Relaxed surfaces of MgZnIrSnSbO8 (P21)

Miller indices refer to the conventional cell with roughly a = 9.7 Å, b = 6.1 Å, c = 5.4 Å, beta = 99.3°. A slab's termination, or an adsorbate's site, needn't be the most stable one. Unless it was free, the lattice is the bulk crystal's, which may come from another functional.

A (100) slab (4 Ir, 4 Mg, 32 O, 4 Sb, 4 Sn and 4 Zn atoms), relaxed in r2SCAN:
52
Lattice="5.3823 0 0 0 6.0937 0 0 0 32.235" pbc="T T F"
Zn 3.788 0.015 7.83
O 4.715 1.641 7.968
O 4.759 4.475 7.951
O 1.87 6.04 7.954
O 1.981 3.09 8.059
Sn 1.056 1.505 9.066
Ir 3.749 3.067 9.053
Sb 1.047 4.584 9.051
O 0.128 3.095 10.074
O 0.205 6.035 10.102
O 2.781 1.624 10.205
O 2.717 4.496 10.191
Mg 3.808 6.09 11.05
Mg 3.045 3.048 11.781
O 4.114 1.411 12.598
O 4.053 4.705 12.596
O 1.267 2.994 12.744
O 1.318 0.044 12.766
Ir 3.077 0.022 13.769
Sb 0.384 1.55 13.758
Sn 0.382 4.543 13.761
O 4.843 0.048 14.755
O 4.906 2.993 14.794
O 2.039 1.402 14.922
O 2.097 4.724 14.941
Zn 3.101 3.049 15.653
Zn 2.281 0.003 16.582
O 3.285 1.677 17.294
O 3.344 4.449 17.313
O 0.477 6.04 17.442
O 0.539 3.095 17.48
Sn 5 1.496 18.474
Ir 2.305 3.068 18.466
Sb 4.999 4.597 18.477
O 4.064 3.091 19.469
O 4.116 6.041 19.491
O 1.329 1.658 19.639
O 1.268 4.458 19.637
Mg 2.337 0.001 20.454
Mg 1.575 3.043 21.185
O 2.665 1.449 22.044
O 2.602 4.671 22.03
O 5.177 2.988 22.133
O 5.255 0.048 22.161
Ir 1.633 0.02 23.182
Sb 4.336 1.537 23.184
Sn 4.326 4.552 23.169
O 3.401 0.043 24.176
O 0.623 1.428 24.284
O 3.512 2.993 24.281
O 0.667 4.688 24.267
Zn 1.594 3.062 24.405
